Relaxed surfaces of Y4GaTe3 (P2/c)

Miller indices refer to the conventional cell with roughly a = 7.6 Å, b = 8.7 Å, c = 7.4 Å, beta = 109.3°. A slab's termination, or an adsorbate's site, needn't be the most stable one. Unless it was free, the lattice is the bulk crystal's, which may come from another functional.

A (10-1) slab (4 Ga, 12 Te and 16 Y atoms), relaxed in RPBE:
32
Lattice="8.7768 0 0 0 8.7813 0 0 0 24.889" pbc="T T F"
Te 1.126 3.314 7.646
Te 5.487 3.298 7.609
Te 5.5 7.726 7.551
Ga 1.117 7.719 7.717
Y 3.157 0.978 8.005
Y 7.84 0.989 8.019
Y 3.161 5.666 7.987
Y 7.795 5.613 8.136
Y 0.996 7.616 10.658
Y 5.663 3.501 10.763
Y 5.669 7.566 10.799
Te 3.357 1.161 10.976
Y 1.008 3.44 10.957
Te 3.325 5.531 10.992
Ga 7.697 5.522 10.975
Te 7.669 1.148 11.052
Te 1.108 7.762 13.837
Ga 1.08 3.388 13.914
Te 5.452 3.379 13.897
Y 7.769 5.47 13.932
Te 5.42 7.749 13.913
Y 3.108 1.344 14.09
Y 3.114 5.409 14.126
Y 7.781 1.294 14.231
Y 0.982 3.297 16.753
Y 5.616 3.243 16.902
Y 0.937 7.921 16.87
Y 5.62 7.932 16.884
Ga 7.66 1.191 17.172
Te 7.651 5.596 17.243
Te 3.277 1.184 17.338
Te 3.29 5.612 17.28

A (10-1) slab with N added as an adsorbate (4 Ga, 1 N, 12 Te and 16 Y atoms), relaxed in RPBE with the first 17 atoms held:
33
Lattice="8.7768 0 0 0 8.7813 0 0 0 24.889" pbc="T T F"
Te 5.5 7.726 6.301
Te 1.126 3.314 6.396
Te 5.487 3.298 6.359
Ga 1.117 7.719 6.467
Y 3.161 5.666 6.737
Y 3.157 0.978 6.755
Y 7.84 0.989 6.769
Y 7.795 5.613 6.886
Y 0.996 7.616 9.408
Y 5.663 3.501 9.513
Y 5.669 7.566 9.549
Te 3.357 1.161 9.726
Y 1.008 3.44 9.707
Te 3.325 5.531 9.742
Ga 7.697 5.522 9.725
Te 7.669 1.148 9.802
Y 7.769 5.47 12.682
Ga 0.86 3.288 12.567
Te 1.216 7.658 12.641
Te 5.601 3.286 12.652
Te 5.408 7.657 12.689
Y 7.764 1.067 13.007
Y 3.106 1.377 12.95
Y 3.1 5.156 12.985
N 2.487 3.246 13.831
Y 1.166 3.214 15.535
Y 5.653 3.14 15.69
Y 1.019 7.821 15.7
Y 5.703 7.843 15.695
Ga 7.747 1.095 15.911
Te 7.72 5.486 16
Te 3.408 5.617 16.187
Te 3.385 1.028 16.357
